Relaxed point defects in RuTaO5 (P2/m)

Each is one defect in a periodic cell, named by the atoms that it adds and removes. Nearby atoms may have rearranged, and its site needn't be the most stable one. Unless it was free, the lattice is the bulk crystal's, which may come from another functional.

One O vacancy (O59Ru12Ta12), relaxed in r2SCAN:
83
Lattice="-6.0298 -3.6878 7.0454 -0.1518 -7.3756 -7.2274 12.0595 -14.7512 -14.0907" pbc="T T T"
O 10.862 -20.307 -19.06
O 11.238 -18.493 -16.744
O 8.421 -18.463 -15.283
O 8.367 -22.13 -15.245
O 10.335 -16.608 -14.958
Ru 10.338 -18.442 -14.868
O 5.901 -22.133 -14.296
O 5.852 -18.413 -14.175
O 12.037 -14.745 -14.068
O 5.695 -14.736 -13.742
Ru 7.599 -18.436 -13.496
O 7.628 -16.563 -13.456
Ru 7.642 -14.735 -13.51
O 7.602 -20.27 -13.406
O 9.57 -14.748 -13.119
O 4.873 -20.332 -12.085
O 4.531 -16.595 -11.762
Ta 4.893 -14.733 -11.803
O 4.452 -12.888 -11.719
Ta 4.604 -22.144 -11.589
Ta 4.591 -18.503 -11.589
O 6.699 -18.385 -11.62
O 6.832 -14.691 -11.649
O 2.904 -18.815 -10.781
O 9.045 -14.751 -10.568
Ta 7.321 -11.072 -9.867
O 5.199 -14.732 -9.836
O 5.189 -18.45 -9.709
Ta 7.303 -18.422 -9.729
Ta 7.351 -14.735 -9.698
O 5.183 -11.024 -9.66
O 7.075 -16.571 -9.304
O 7.105 -12.883 -9.311
O 2.457 -14.742 -8.366
O 2.405 -18.46 -8.285
O 2.405 -11.051 -8.251
O 4.325 -16.59 -7.954
Ru 4.341 -18.44 -7.865
Ru 4.368 -14.746 -7.881
O 4.336 -12.905 -7.904
Ru 4.34 -11.051 -7.793
O 4.295 -9.192 -7.807
Ru 1.617 -14.745 -6.577
O 1.608 -16.6 -6.503
O 1.583 -12.935 -6.466
Ru 1.538 -11.075 -6.481
O 1.542 -9.221 -6.369
Ru 1.51 -7.381 -6.393
O 3.552 -14.789 -6.077
O 3.473 -11.075 -6.023
O 3.421 -7.384 -5.907
O -1.223 -12.847 -4.971
O -1.227 -9.243 -4.962
O 0.603 -14.806 -4.662
O 0.694 -11.103 -4.614
Ta -1.473 -7.392 -4.576
Ta -1.526 -14.672 -4.446
Ta -1.443 -11.054 -4.406
O 0.679 -7.395 -4.437
O -3.171 -11.072 -3.652
O 3.019 -14.742 -3.575
Ta 1.374 -11.142 -2.782
Ta 1.287 -3.623 -2.685
O -0.755 -11.008 -2.565
O 1.425 -9.239 -2.554
O -0.954 -7.436 -2.625
Ta 0.984 -7.394 -2.47
O 1.346 -5.531 -2.511
O 1.071 -12.967 -2.257
O -3.704 -11.025 -1.15
Ru -1.764 -7.392 -0.763
O -1.75 -5.563 -0.817
Ru -1.769 -11.069 -0.651
O -1.76 -9.214 -0.724
O 0.183 -7.39 -0.531
O 0.026 -3.714 -0.098
Ru -4.493 -7.375 0.637
O -4.477 -9.225 0.726
O -2.543 -3.663 1.01
O -2.557 -7.354 1.057
O -5.341 -7.364 2.482
O -3.056 -6.999 3.553
O -5.025 -5.482 4.857
